Relaxed crystal structures

SrSe (F-43m), relaxed in r2SCAN+rVV10:
{"group": "F-43m", "cell": {"a": 6.899}, "sites": [["Sr", "4a", 0, 0, 0], ["Se", "4c", 0.25, 0.25, 0.25]]}

CaCdSe2 (P-4m2), relaxed in r2SCAN+rVV10:
{"group": "P-4m2", "cell": {"a": 4.455, "c": 6.354}, "sites": [["Ca", "1a", 0, 0, 0], ["Cd", "1c", 0.5, 0.5, 0.5], ["Se", "2g", 0, 0.5, 0.2688]]}
